Relaxed structures: amorphous SiO2/HfO2 with an oxide layer of 75% B and 25% Mg

Each slab has the added oxide between SiO2 below and HfO2 above. Learned potentials melted, quenched and relaxed it. DFT then relaxed only its middle, for up to 12 steps.

A slab (B6Hf24Mg2O107Si24), relaxed in r2SCAN:
163
Lattice="10.5 0 0 0 10.5 0 0 0 29" pbc="T T F"
O 4.485 0.013 5.01
O 4.401 7.62 5.073
O 4.502 2.638 5.557
Si 3.951 9.093 5.609
O 2.312 8.982 5.65
O 3.802 5.15 5.752
Si 5.057 1.201 6.007
O 6.688 1.162 6.172
O 2.048 3.235 6.385
Si 3.596 3.694 6.401
Si 4.222 6.594 6.354
O 0.42 6.954 6.787
Si 1.615 8.083 6.859
O 10.227 4.294 7.01
O 8.996 0.065 7.059
O 5.656 6.439 7.096
O 4.698 9.013 7.073
O 8.428 6.353 7.285
O 2.917 7.122 7.268
Si 7.608 0.792 7.488
O 4.47 0.941 7.524
Si 0.862 3.185 7.485
Si 9.959 5.845 7.526
O 0.477 1.61 7.668
O 0.916 9.347 7.66
Si 10.395 0.1 7.921
O 4.059 3.789 7.948
Si 6.963 6.134 7.988
Si 5.059 10.08 8.221
O 6.933 4.547 8.279
O 8.03 2.126 8.36
O 6.671 10.283 8.387
O 1.39 3.783 8.911
O 10.181 5.811 9.136
Si 7.246 3.278 9.207
O 6.901 7.177 9.221
O 10.054 0.002 9.517
Si 4.347 3.401 9.524
O 5.823 2.679 9.642
O 4.394 9.624 9.586
Si 0.879 4.985 9.839
O 2.07 6.031 10.04
O 4.518 4.93 10.168
O 3.447 2.487 10.459
O 8.034 3.833 10.54
Si 7.377 7.723 10.664
O 8.74 8.573 10.672
Si 3.436 5.879 10.875
O 3.917 7.395 11.038
Si 4.564 8.865 11.005
Si 9.708 9.852 10.961
O 0.428 4.354 11.227
O 6.157 8.625 11.277
O 7.648 6.379 11.531
Si 7.793 4.812 11.817
O 0.559 9.491 11.805
O 8.822 0.409 11.851
Mg 3.9 1.449 11.99
O 3.715 9.846 11.991
O 2.993 5.195 12.286
O 6.469 4.313 12.612
Si 10.411 3.895 12.654
O 10.261 2.309 12.755
O 9.002 4.643 12.904
Si 9.097 1.264 13.193
Hf 1.976 9.319 13.22
O 5.202 6.162 13.351
O 5.153 0.98 13.565
O 3.333 2.869 13.593
Si 2.614 4.308 13.564
B 5.81 4.971 13.597
O 6.931 9.888 13.659
O 1.013 4.301 13.774
O 3.15 7.811 13.806
O 7.89 2.129 13.864
O 8.83 8.503 13.901
B 7.493 8.693 14.08
B 5.739 10.361 14.12
O 2.422 0.417 14.246
O 9.73 0.39 14.403
Si 4.022 6.646 14.353
O 0.767 8.763 14.731
O 5.725 4.391 14.843
O 3.168 5.276 14.806
O 6.802 7.818 14.818
Si 9.8 9.345 14.898
Hf 3.831 1.446 15.089
O 5.125 9.84 15.248
Hf 7.095 2.981 15.432
O 4.66 6.81 15.865
O 5.784 1.704 16.118
O 8.184 4.675 16.26
O 3.571 3.153 16.41
B 9.52 4.849 16.449
Hf 5.924 8.349 16.491
O 9.24 9.296 16.46
O 8.632 1.982 16.575
O 10.35 3.697 16.571
B 9.962 2.357 16.698
Hf 4.28 4.969 16.766
O 10.123 6.009 16.788
O 0.382 1.416 16.99
O 3.404 0.723 17.14
O 6.003 3.912 17.389
O 7.655 7.235 17.47
O 2.707 5.76 17.69
O 1.244 8.751 17.702
O 4.271 8.531 17.794
Hf 1.627 0.178 17.862
Hf 4.72 2.161 17.927
Mg 0.947 4.956 17.937
O 6.592 9.718 17.852
Hf 9.617 7.806 17.95
Hf 8.172 0.534 18.054
Hf 7.269 5.385 18.106
O 5.372 6.133 18.585
Hf 2.671 7.571 18.628
O 6.323 1.436 18.949
O 9.36 9.642 19.007
O 8.956 1.865 19.197
O 8.811 5.046 19.192
O 0.652 6.788 19.155
O 4.081 3.491 19.252
O 1.046 3.58 19.343
Hf 5.107 9.755 19.295
O 1.216 0.632 19.7
O 3.999 1.003 19.756
B 5.159 6.651 19.947
O 3.101 9.194 19.936
O 8.861 7.454 20.071
O 5.807 8.025 20.141
O 3.716 6.697 20.336
Hf 10.412 2.179 20.426
Hf 2.617 3.817 20.669
Hf 10.086 5.672 20.793
O 5.987 5.84 20.889
Hf 5.338 2.1 20.958
Hf 9.948 9.101 20.983
O 6.179 0.02 21.069
O 1.634 5.39 21.214
Hf 2.538 0.299 21.449
O 9.728 3.724 21.495
Hf 7.4 7.342 21.53
O 9.686 0.556 21.591
O 1.786 2.227 21.621
O 4.42 3.851 21.723
O 7.208 2.431 21.787
O 1.252 9.354 21.752
O 0.166 7.265 22
Hf 2.257 7.423 22.004
O 8.342 9.021 22.148
O 8.464 5.764 22.236
O 4.254 1.042 22.273
Hf 7.976 0.68 22.707
Hf 5.061 5.564 22.746
O 3.374 9.155 22.704
Hf 5.294 9.607 22.686
Hf 8.1 3.807 22.921
O 5.859 7.635 22.856
O 3.307 6.296 23.248
O 6.446 4.566 23.72
O 8.698 2.151 23.826
O 6.534 10.488 23.877

A slab (B6Hf24Mg2O107Si24), relaxed in r2SCAN:
163
Lattice="10.5 0 0 0 10.5 0 0 0 29" pbc="T T F"
O 0.985 2.749 5.464
O 1.237 5.369 5.591
O 4.037 5.784 5.662
O 2.121 0.061 5.838
O 10.129 0.573 5.839
O 2.299 7.861 5.816
O 9.185 4.072 6.047
O 6.572 4.59 6.15
Si 2.515 6.272 6.139
O 8.583 8.67 6.144
Si 1.067 1.28 6.173
O 7.373 2.01 6.226
Si 0.334 4.105 6.161
O 6.233 7.219 6.21
Si 5.492 5.781 6.476
Si 7.741 3.559 6.678
Si 1.964 9.177 6.713
O 6.373 9.893 6.683
Si 7.108 8.425 6.842
Si 9.562 9.841 6.752
Si 7.122 0.737 7.241
O 0.416 9.106 7.263
O 1.441 1.63 7.742
O 8.574 0.166 7.768
O 0.587 4.054 7.762
O 2.531 6.176 7.757
O 5.068 5.57 8.036
O 2.905 9.26 8.039
O 7.752 3.458 8.333
O 3.155 3.699 8.307
O 7.347 8.009 8.402
O 6.284 1.317 8.498
Si 1.657 3.068 8.479
Si 3.575 5.255 8.591
Si 6.741 2.649 9.394
Si 2.722 9.239 9.674
O 1.104 9.233 9.831
Si 7.629 7.555 9.884
O 1.198 2.91 10.04
O 3.767 5.589 10.145
O 8.443 6.16 10.108
O 5.665 3.404 10.213
O 3.58 8.025 10.308
O 7.905 1.973 10.372
O 8.763 8.689 10.378
O 6.135 7.363 10.545
Si 10.369 8.714 10.726
Si 4.586 6.86 10.763
O 3.288 10.371 10.757
O 0.283 7.149 10.969
Si 9.582 6.087 11.258
Si 0.406 3.177 11.416
O 10.156 4.606 11.426
Si 8.256 1.889 11.893
O 9.89 2.031 11.948
O 10.443 9.729 12.002
O 4.541 6.409 12.339
Si 3.612 10.453 12.354
O 7.617 0.533 12.548
O 3.661 1.555 12.604
O 1.535 3.217 12.6
O 8.91 6.724 12.593
B 4.904 5.152 12.694
O 7.742 3.075 12.888
O 6.195 4.829 12.936
O 5.119 9.954 12.938
Si 3.001 2.904 13.098
O 3.947 4.211 13.094
O 2.307 9.784 13.21
B 6.647 3.632 13.43
Si 0.652 9.727 13.434
Si 6.686 10.141 13.505
Si 8.838 7.711 13.85
O 7.545 8.744 13.755
O 10.288 8.497 14.168
O 0.297 0.54 14.364
O 6.063 3.078 14.575
O 2.979 2.696 14.755
O 6.741 0.305 15.037
O 8.461 6.668 15.023
B 10.492 1.623 15.075
O 9.318 2.322 15.191
Mg 4.458 4.081 15.247
O 3.228 5.754 15.403
O 0.907 4.996 15.569
O 5.524 5.796 15.676
B 4.358 6.528 15.835
B 2.242 2.702 15.901
Hf 7.227 2.107 16.023
O 0.923 2.264 15.95
B 1.988 5.65 16.078
O 7.898 4.153 16.294
Hf 9.916 3.972 16.445
O 4.275 7.75 16.379
Hf 7.458 6.168 16.591
Mg 7.439 9.7 16.591
O 2.818 3.298 16.956
O 8.47 0.775 17.228
O 8.244 8.058 17.16
O 1.968 6.137 17.322
O 5.937 2.029 17.473
O 9.389 5.758 17.739
O 6.06 9.691 17.971
O 2.44 0.941 18.069
O 6.024 6.591 18.08
O 9.674 3.092 18.234
Hf 4.597 8.3 18.299
O 2.49 8.306 18.63
Hf 9.433 7.898 18.735
Hf 2.504 2.822 18.944
Hf 9.413 1.112 18.983
O 10.313 9.731 18.972
Hf 5.716 0.833 19.124
O 3.809 4.543 19.101
Hf 2.306 6.137 19.224
O 1.12 4.38 19.353
Hf 2.127 10.138 19.41
O 7.511 4.455 19.477
Hf 9.494 4.816 19.521
Hf 5.68 5.251 19.471
O 4.177 9.916 19.551
O 7.615 1.443 19.797
O 0.797 1.681 19.834
O 4.185 2.033 19.837
O 0.421 6.863 19.78
O 4.256 6.928 19.84
O 8.023 7.23 19.848
O 2.41 0.51 21.446
O 5.919 0.513 21.444
O 9.42 0.513 21.439
O 2.408 5.762 21.448
O 5.917 5.767 21.444
O 9.414 5.766 21.45
O 2.413 3.034 21.646
O 5.915 3.038 21.636
O 9.414 3.04 21.637
O 2.422 8.287 21.643
O 5.922 8.29 21.634
O 9.425 8.288 21.642
Hf 0.661 1.92 21.929
Hf 4.165 1.922 21.931
Hf 7.667 1.922 21.925
Hf 0.671 7.17 21.936
Hf 4.171 7.173 21.929
Hf 7.671 7.173 21.93
Hf 2.413 4.505 23.031
Hf 5.916 4.507 23.025
Hf 9.414 4.506 23.031
Hf 2.423 9.756 23.031
Hf 5.924 9.755 23.026
Hf 9.424 9.758 23.027
O 0.666 0.544 23.401
O 4.168 0.547 23.399
O 7.676 0.547 23.395
O 0.665 5.795 23.408
O 4.164 5.797 23.397
O 7.662 5.799 23.403
O 0.659 3.353 23.458
O 4.167 3.357 23.456
O 7.663 3.356 23.454
O 0.676 8.603 23.463
O 4.178 8.605 23.458
O 7.671 8.606 23.456

A slab (B6Hf24Mg2O107Si24), relaxed in r2SCAN:
163
Lattice="10.5 0 0 0 10.5 0 0 0 28" pbc="T T F"
O 3.092 10.142 5.136
O 5.09 1.649 5.154
O 2.459 2.173 5.169
O 7.808 2.2 5.419
O 2.63 7.328 5.443
Si 3.602 1.123 5.639
O 10.441 2.784 5.734
O 6.095 4.151 5.68
O 2.141 4.635 5.827
O 9.418 0.23 5.897
Si 6.279 2.517 5.87
O 0.182 6.115 5.889
Si 3.26 8.761 5.986
Si 1.507 3.139 6.066
Si 9.194 1.832 6.195
Si 1.749 6.162 6.219
O 4.846 8.746 6.21
O 8.343 5.433 6.326
O 9.32 8.074 6.453
O 6.265 6.781 6.626
Si 6.777 5.261 6.671
O 7.219 9.412 6.749
Si 9.443 6.507 6.825
Si 8.832 9.543 6.85
Si 6.088 8.315 7.116
O 3.617 1.126 7.27
O 6.202 2.205 7.469
O 2.619 8.9 7.464
O 1.699 2.822 7.661
O 8.988 1.961 7.82
O 1.749 6.509 7.827
O 6.53 4.688 8.17
Si 3.077 2.262 8.297
O 9.324 9.931 8.348
O 4.138 3.494 8.397
Si 5.746 3.326 8.547
O 9.465 6.393 8.457
Si 2.61 7.685 8.539
O 5.972 8.357 8.749
O 3.969 6.852 8.852
Si 8.975 0.849 9.037
Si 5.436 7.108 9.608
O 7.002 6.446 9.849
O 2.769 2.026 9.894
Si 8.649 6.319 9.851
O 2.05 8.2 9.89
O 7.66 0.613 10.01
O 10.174 1.206 10.01
O 6.04 3.168 10.135
O 9.336 7.652 10.67
O 9.226 5.167 10.785
Mg 0.713 8.504 11.037
O 4.959 7.209 11.144
O 5.303 0.214 11.156
Si 6.92 0.073 11.35
Si 2.486 2.353 11.466
Si 0.007 0.944 11.58
Si 6.093 3.648 11.69
O 0.868 2.357 11.775
B 9.445 7.07 11.933
O 7.282 9.083 11.853
O 0.729 10.121 11.934
Mg 10.064 4.021 12.041
O 5.64 5.139 12.062
O 7.605 3.371 12.207
O 2.859 3.78 12.185
B 5.481 6.481 12.166
O 3.183 1.149 12.277
O 9.143 1.097 12.414
Si 4.807 1.083 12.454
O 5.129 2.674 12.549
O 0.223 7.084 12.451
O 8.364 6.88 12.709
O 6.867 0.984 12.752
Si 7.276 8.023 13.077
Si 8.091 2.118 13.161
O 0.923 4.988 13.196
O 5.891 7.207 13.271
B 0.729 6.329 13.54
O 9.522 3.122 13.684
Si 2.325 4.16 13.708
O 4.784 0.156 13.884
O 7.792 8.716 14.466
B 3.855 10.068 14.521
O 2.014 2.851 14.603
O 3.061 5.223 14.665
O 1.006 6.85 14.702
O 7.856 2.277 14.854
B 9.246 2.75 14.959
O 3.027 9.439 15.205
O 8.134 6.491 15.289
B 8.386 7.802 15.352
O 9.997 2.593 16.014
Hf 2.027 5.947 16.296
O 8.986 8.384 16.438
Hf 1.537 2.564 16.537
O 0.62 0.597 16.684
O 5.844 4.282 16.693
O 0.643 4.617 16.653
O 5.91 0.671 16.758
O 8.362 0.765 16.842
O 8.305 4.215 16.833
O 6.222 7.83 16.84
Hf 7.187 5.862 16.917
O 1.234 7.807 16.989
Hf 7.222 2.484 17.058
Hf 1.936 9.698 17.052
O 3.012 1.144 17.195
Hf 7.36 9.6 17.189
O 2.953 3.869 17.292
O 3.658 6.345 17.552
Hf 4.625 0.692 18.237
Hf 4.56 4.423 18.184
Hf 9.84 4.354 18.211
O 8.677 6.243 18.225
O 3.572 9.338 18.171
Hf 9.798 0.858 18.258
Hf 4.838 7.771 18.295
Hf 10.067 7.78 18.255
O 8.526 2.531 18.604
O 0.627 2.593 18.596
O 5.636 2.551 18.622
O 8.717 9.5 18.633
O 0.621 6.036 18.804
O 5.93 6.009 18.753
O 0.747 9.621 18.754
O 5.998 9.575 18.779
O 4.755 0.81 20.392
O 10.006 0.815 20.381
O 4.751 4.305 20.394
O 10.001 4.311 20.381
O 4.752 7.801 20.394
O 10.003 7.812 20.383
O 2.035 0.81 20.576
O 7.284 0.808 20.586
O 2.031 4.314 20.579
O 7.278 4.305 20.594
O 2.033 7.812 20.578
O 7.281 7.807 20.589
Hf 0.917 2.561 20.86
Hf 6.167 2.555 20.881
Hf 0.916 6.062 20.862
Hf 6.167 6.056 20.88
Hf 0.918 9.562 20.862
Hf 6.17 9.557 20.876
Hf 3.501 0.808 21.973
Hf 8.759 0.809 21.971
Hf 3.5 4.309 21.975
Hf 8.758 4.306 21.973
Hf 3.5 7.808 21.975
Hf 8.757 7.808 21.972
O 10.054 2.561 22.338
O 10.053 6.059 22.339
O 4.796 9.558 22.344
O 10.052 9.564 22.337
O 2.354 2.561 22.389
O 4.797 2.555 22.353
O 7.611 2.555 22.406
O 2.354 6.062 22.394
O 4.797 6.054 22.353
O 7.612 6.059 22.402
O 2.353 9.56 22.397
O 7.611 9.559 22.403

A slab (B6Hf24Mg2O107Si24), relaxed in r2SCAN:
163
Lattice="10.5 0 0 0 10.5 0 0 0 29" pbc="T T F"
O 4.387 8.602 5.455
O 2.157 7.042 5.596
O 7.006 9.18 5.621
O 1.742 9.541 5.674
O 4.971 0.527 5.866
O 9.665 8.575 5.883
Si 2.89 8.423 6.031
Si 5.517 9.542 6.172
O 5.868 2.868 6.31
O 2.182 4.626 6.335
O 10.315 5.756 6.275
O 10.125 0.453 6.403
O 7.888 6.806 6.379
O 8.047 4.34 6.48
Si 8.16 8.385 6.454
Si 0.329 9.527 6.493
O 3.144 2.26 6.618
Si 1.388 6 6.573
Si 4.702 1.822 6.777
O 0.4 2.81 6.794
Si 8.85 5.644 6.944
Si 1.938 3.24 7.098
Si 7.188 3.207 7.202
Si 9.874 1.693 7.375
O 8.286 2.009 7.357
O 3.113 8.473 7.648
O 5.635 9.435 7.785
O 8.072 8.752 8.049
O 0.643 9.047 8.031
O 1.496 6.551 8.104
O 4.987 1.571 8.369
O 8.966 5.626 8.567
Si 1.843 8.073 8.572
O 1.97 3.516 8.683
O 6.578 3.609 8.671
O 10.328 1.296 8.86
Si 6.776 9.222 8.912
Si 5.474 2.674 9.469
O 7.337 10.46 9.793
O 4.21 3.499 10.019
O 6.085 8.194 9.974
Si 9.386 5.158 10.059
O 2.09 8.25 10.115
Si 2.606 3.546 10.169
O 9.774 3.518 10.22
Si 0.151 2.08 10.274
O 0.193 6.002 10.484
O 1.734 2.281 10.681
O 6.016 1.897 10.787
O 8.214 5.779 11.006
Si 6.786 0.545 11.181
O 2.314 4.765 11.17
O 10.383 0.976 11.445
Si 5.57 8.248 11.516
Si 2.378 8.277 11.7
Si 1.089 5.636 11.783
O 3.995 8.195 11.813
O 5.95 9.828 11.955
O 6.334 7.065 12.314
O 1.656 9.588 12.294
O 7.775 0.887 12.385
O 1.728 6.981 12.412
Si 7.763 6.267 12.498
Si 0.804 0.397 12.703
O 0.124 4.897 12.833
O 7.908 4.886 13.334
O 1.805 1.411 13.405
O 9.375 2.721 13.379
O 8.683 7.305 13.372
Si 8.829 1.25 13.59
O 10.033 0.133 13.729
Si 9.395 4.306 13.774
Mg 6.33 10.406 13.95
O 2.898 3.271 14.255
B 2.265 2.074 14.524
B 8.402 7.978 14.558
O 7.495 9.009 14.587
O 7.929 1.006 14.893
O 4.718 10.381 14.852
O 4.253 4.982 15.132
B 3.198 4.139 15.269
O 9.707 4.544 15.282
O 9.071 7.867 15.745
O 2.11 1.634 15.794
B 4.732 0.599 15.964
O 5.261 1.891 16.012
Hf 8.478 9.999 16.236
Mg 0.608 5.141 16.325
B 4.759 5.525 16.298
O 2.367 4.232 16.379
O 4.925 6.856 16.424
O 4.371 0.065 17.215
O 5.013 4.663 17.357
O 7.795 1.041 17.528
O 10.014 9.451 17.464
Hf 1.924 2.443 17.622
O 7.291 9.069 17.592
O 0.196 1.327 17.713
O 0.293 6.487 17.675
Hf 5.756 2.568 17.777
O 7.5 3.671 17.847
O 0.266 3.822 17.818
O 7.414 6.543 17.808
Hf 9.158 7.564 18.008
Hf 5.696 7.67 18.057
Hf 9.153 2.498 18.267
O 3.803 2.746 18.345
O 3.684 8.322 18.523
O 2.186 0.732 19.051
B 2.595 7.73 19.092
Hf 4.039 10.411 19.126
O 2.451 6.356 19.197
Hf 0.292 10.327 19.175
O 5.763 1.086 19.266
Hf 3.936 4.713 19.259
Hf 7.336 5.132 19.299
Hf 0.427 5.218 19.331
Hf 7.42 10.364 19.311
O 5.472 6.252 19.429
O 9.141 6.236 19.594
O 9.142 1.025 19.698
O 2.04 3.855 19.716
O 1.71 8.632 19.676
O 9.076 8.916 19.706
O 5.756 9.07 19.707
O 5.7 3.753 19.776
O 9.154 3.774 19.815
O 0.36 4.888 21.406
O 3.861 4.889 21.407
O 7.363 4.886 21.406
O 0.369 10.139 21.402
O 3.868 10.134 21.402
O 7.362 10.138 21.405
O 0.361 2.363 21.6
O 3.864 2.361 21.593
O 7.359 2.36 21.597
O 0.358 7.612 21.601
O 3.862 7.609 21.603
O 7.366 7.608 21.594
Hf 2.112 3.478 21.886
Hf 5.611 3.48 21.888
Hf 9.11 3.478 21.888
Hf 2.111 8.726 21.885
Hf 5.615 8.726 21.887
Hf 9.111 8.728 21.885
Hf 0.363 0.89 22.986
Hf 3.864 0.89 22.984
Hf 7.361 0.892 22.988
Hf 0.357 6.14 22.991
Hf 3.859 6.14 22.993
Hf 7.362 6.142 22.99
O 2.116 2.036 23.409
O 5.609 2.041 23.416
O 9.11 2.041 23.415
O 2.109 4.844 23.362
O 5.609 4.848 23.363
O 9.109 4.848 23.361
O 2.105 7.287 23.415
O 5.614 7.289 23.414
O 9.108 7.292 23.421
O 2.116 10.095 23.357
O 5.615 10.097 23.359
O 9.116 10.101 23.354

A slab (B6Hf24Mg2O107Si24), relaxed in r2SCAN:
163
Lattice="10.5 0 0 0 10.5 0 0 0 28" pbc="T T F"
O 2.104 0.169 5.135
O 1.002 2.716 5.073
O 2.278 7.878 5.094
O 9.487 4.816 5.19
O 1.642 5.239 5.201
O 3.65 2.209 5.338
O 10.461 9.365 5.397
Si 0.465 4.179 5.615
Si 2.14 1.703 5.687
Si 1.547 9.244 5.676
O 7.857 9.764 5.743
O 6.905 5.936 5.838
O 4.192 6.049 5.78
Si 2.596 6.413 5.799
O 9.032 7.354 5.781
O 5.622 3.816 5.937
O 6.033 1.217 6.109
Si 8.516 5.862 6.051
Si 9.152 8.893 6.209
Si 4.952 2.414 6.285
Si 5.515 5.344 6.452
Si 6.982 0.121 6.812
O 0.287 3.91 7.205
O 2.01 1.713 7.324
O 1.738 9.137 7.28
O 2.138 6.531 7.354
O 8.753 5.523 7.615
O 6.092 9.52 7.642
O 8.085 0.843 7.795
O 4.447 2.524 7.836
O 9.304 9.105 7.844
O 5.449 5.414 8.088
O 3.814 0.083 8.203
Si 2.284 7.912 8.177
Si 9.769 4.477 8.305
Si 3.244 1.565 8.366
O 3.886 8.082 8.425
Si 4.805 9.402 8.613
Si 9.148 10.479 8.682
O 0.113 0.653 8.821
O 8.876 3.315 9.005
O 0.081 5.215 9.498
Si 5.953 5.536 9.588
O 1.66 7.912 9.68
O 2.358 1.664 9.782
O 7.105 6.672 9.757
O 6.569 4.119 10.049
O 5.464 9.637 10.085
Si 0.926 0.959 10.194
O 8.629 10.284 10.212
Si 8.005 3.489 10.373
O 4.644 5.787 10.491
B 7.808 7.003 10.894
O 9.185 6.989 10.914
Si 9.984 5.572 10.967
O 7.702 2.084 11.076
Si 1.936 8.681 11.093
O 1.169 10.09 11.059
O 10.298 1.628 11.186
Si 8.786 0.925 11.379
O 8.858 4.466 11.355
O 3.465 9.001 11.423
Si 4.767 9.953 11.512
O 4.469 1.026 11.635
O 3.91 3.57 11.807
Si 4.276 5.126 11.922
O 0.705 5.519 12.019
O 7.119 7.276 12.029
B 1.719 6.371 12.317
O 1.433 7.75 12.335
O 3.012 5.99 12.418
Si 3.981 2.192 12.659
O 5.608 9.515 12.838
O 8.571 0.364 12.861
O 5.57 5.279 12.889
O 2.455 1.793 13.104
Si 6.57 6.49 13.325
Mg 10.271 0.274 13.791
B 5.012 8.697 13.805
O 4.989 2.346 13.905
B 1.669 2.4 14.068
O 5.614 7.521 14.134
O 0.357 2.073 14.162
O 7.735 5.888 14.2
O 3.861 9.069 14.388
Mg 7.41 0.796 14.586
O 9.577 4.551 14.782
B 8.978 5.769 14.828
O 1.955 6.308 14.786
O 0.832 9.577 14.836
O 7.62 2.746 14.905
O 2.211 3.273 14.944
Hf 2.269 8.16 15.131
O 9.115 0.564 15.547
O 9.507 6.817 15.502
Hf 5.766 3.127 15.564
Hf 9.514 2.817 15.671
O 4.449 4.812 15.695
Hf 2.409 4.845 16.045
O 6.101 1.192 16.273
O 6.44 7.707 16.681
Hf 10.435 10.036 16.684
O 6.631 4.658 16.764
O 0.823 1.315 16.944
O 3.504 7.42 16.872
O 1.168 8.298 16.866
O 0.657 4.945 16.955
Hf 5.235 6.234 17.037
Hf 10.307 6.652 17.36
O 3.866 2.124 17.517
O 8.995 3.196 17.547
O 9.173 8.774 17.634
Hf 5.447 1.016 18.113
O 3.217 4.919 18.144
Hf 2.273 1.256 18.303
O 8.639 6.203 18.331
Hf 7.441 8.103 18.314
O 3.67 10.151 18.283
Hf 7.702 4.333 18.38
Hf 2.493 8.385 18.442
O 6.309 2.8 18.843
O 6.407 9.825 18.813
O 1.138 9.938 18.795
O 1.708 3.182 18.946
O 6.083 6.394 18.872
O 1.198 6.766 18.915
B 2.494 4.313 19.075
O 2.382 1.183 20.502
O 7.629 1.179 20.49
O 2.385 4.68 20.509
O 7.632 4.685 20.492
O 2.382 8.175 20.502
O 7.631 8.177 20.497
O 5.102 1.171 20.69
O 10.358 1.181 20.691
O 5.108 4.674 20.699
O 10.359 4.678 20.696
O 5.106 8.172 20.696
O 10.357 8.179 20.69
Hf 0.976 2.929 20.99
Hf 6.219 2.923 20.974
Hf 0.977 6.429 20.987
Hf 6.225 6.424 20.984
Hf 0.974 9.928 20.981
Hf 6.22 9.924 20.979
Hf 3.638 1.17 22.087
Hf 8.885 1.178 22.076
Hf 3.641 4.671 22.092
Hf 8.886 4.678 22.079
Hf 3.638 8.17 22.087
Hf 8.889 8.178 22.078
O 7.594 2.93 22.441
O 7.594 9.934 22.448
O 2.346 2.923 22.465
O 4.79 2.918 22.509
O 10.034 2.927 22.511
O 2.346 6.43 22.464
O 4.79 6.42 22.514
O 7.596 6.429 22.458
O 10.035 6.43 22.505
O 2.346 9.928 22.453
O 4.789 9.92 22.512
O 10.035 9.928 22.504

A slab (B6Hf24Mg2O107Si24), relaxed in r2SCAN:
163
Lattice="10.5 0 0 0 10.5 0 0 0 28" pbc="T T F"
O 3.56 4.599 5.076
O 1.228 3.155 5.278
O 6.222 5.467 5.33
O 5.62 2.829 5.402
O 1.014 5.761 5.428
O 0.452 0.403 5.673
Si 5.069 4.354 5.722
Si 2.032 4.522 5.727
O 8.871 6.285 5.743
O 6.392 0.08 5.787
O 6.923 8.059 5.851
O 0.21 8.219 5.933
Si 7.275 6.494 6.085
Si 0.953 1.858 6.239
Si 10.4 6.647 6.23
Si 6.131 1.59 6.354
Si 10.399 9.663 6.606
Si 7.186 9.444 6.666
O 2.431 1.623 6.849
O 8.786 9.761 6.776
O 7.603 1.926 6.913
O 10.278 2.245 7.294
O 4.848 4.446 7.329
O 2.263 4.556 7.339
O 5.017 1.381 7.507
O 8.531 4.134 7.669
O 7.056 6.276 7.676
Si 8.781 2.547 7.801
O 0.083 6.417 7.84
Si 3.51 1.493 8.041
O 0.661 9.747 8.051
O 6.623 9.384 8.201
Si 3.548 4.322 8.298
Si 7.683 5.137 8.607
O 3.064 0.186 8.85
O 3.448 2.837 8.946
O 8.638 2.026 9.331
Si 1.682 9.967 9.276
Si 10.358 6.213 9.412
O 3.797 5.376 9.478
O 6.625 4.44 9.588
O 8.774 5.788 9.618
Si 6.519 9.293 9.839
O 0.938 5.232 9.969
O 2.287 8.649 10.03
O 0.872 0.471 10.243
O 4.969 8.943 10.308
O 6.93 0.276 10.405
O 10.312 7.446 10.54
O 7.439 8.171 10.505
Si 7.935 1.5 10.699
Si 3.601 8.505 11.012
Si 3.853 5.327 11.079
Si 6.672 4.261 11.219
O 7.162 2.723 11.437
Mg 1.286 6.353 11.51
O 3.503 6.902 11.467
Si 0.291 0.911 11.66
O 9.159 1.004 11.706
O 5.118 4.544 11.667
Hf 8.579 7.044 11.707
O 2.562 4.607 11.753
O 0.732 2.451 11.994
O 7.539 5.361 11.975
O 3.24 9.35 12.352
Si 1.946 3.349 12.586
O 10.267 5.874 12.672
O 0.781 10.284 12.732
O 3.1 2.284 12.807
O 5.093 1.119 13.226
O 8.343 8.02 13.373
Si 2.064 9.559 13.447
B 4.199 2.056 13.56
O 1.405 4.151 13.878
Si 0.009 4.996 13.978
O 1.711 8.014 13.971
O 5.714 7.398 14.127
O 9.447 3.952 14.526
O 7.949 0.168 14.615
O 7.338 2.709 14.553
Hf 9.175 1.799 14.721
O 2.512 10.445 14.723
O 4.407 2.717 14.78
Hf 6.137 1.197 14.919
Hf 7.211 8.591 14.914
O 0.599 1.327 15.096
O 0.233 6.068 15.222
B 5.398 6.731 15.248
O 4.427 5.78 15.394
Si 1.088 7.485 15.389
B 1.799 0.854 15.527
O 5.669 9.824 15.629
Mg 7.903 4.077 15.876
O 0.238 8.744 15.888
Hf 4.321 4.064 16.293
O 6.237 7.051 16.341
O 8.472 8.481 16.454
O 8.902 2.295 16.586
O 1.969 6.897 16.611
B 9.63 9.082 16.631
O 2.385 1.195 16.717
O 5.772 1.574 16.915
O 2.349 4.014 16.854
O 6.23 4.159 16.963
O 9.066 5.145 17.239
Hf 0.669 5.043 17.314
O 9.845 10.137 17.545
Hf 5.094 10.19 17.595
O 4.081 8.489 17.713
O 4.209 3.376 18.333
B 8.212 5.013 18.313
B 0.514 10.118 18.298
Hf 2.465 2.356 18.372
O 0.516 3.325 18.4
Hf 5.895 7.3 18.374
O 6.487 9.15 18.389
Hf 9.364 2.001 18.484
Hf 6.156 2.728 18.54
Hf 2.528 7.512 18.518
O 1.315 9.091 18.451
O 8.023 3.724 18.803
O 0.69 0.857 18.933
O 4.083 0.877 18.946
O 0.977 6.101 18.89
O 7.536 6.063 18.874
O 7.589 1.214 18.968
O 4.188 6.29 18.956
O 2.429 2.204 20.622
O 5.932 2.207 20.619
O 9.423 2.21 20.623
O 2.445 7.453 20.615
O 5.938 7.456 20.615
O 9.431 7.458 20.622
O 2.437 4.926 20.815
O 5.937 4.928 20.817
O 9.437 4.932 20.825
O 2.434 10.178 20.811
O 5.938 10.181 20.81
O 9.436 10.18 20.814
Hf 0.685 0.794 21.104
Hf 4.185 0.795 21.1
Hf 7.685 0.799 21.102
Hf 0.69 6.041 21.105
Hf 4.189 6.044 21.101
Hf 7.686 6.047 21.107
Hf 2.435 3.458 22.207
Hf 5.934 3.458 22.207
Hf 9.433 3.459 22.212
Hf 2.439 8.706 22.2
Hf 5.938 8.709 22.199
Hf 9.437 8.71 22.205
O 0.679 2.162 22.578
O 4.184 2.164 22.574
O 7.678 2.166 22.58
O 0.689 4.604 22.637
O 4.183 4.607 22.633
O 7.684 4.609 22.637
O 0.694 7.412 22.572
O 4.193 7.415 22.573
O 7.683 7.417 22.579
O 0.687 9.853 22.63
O 4.186 9.857 22.625
O 7.689 9.859 22.627
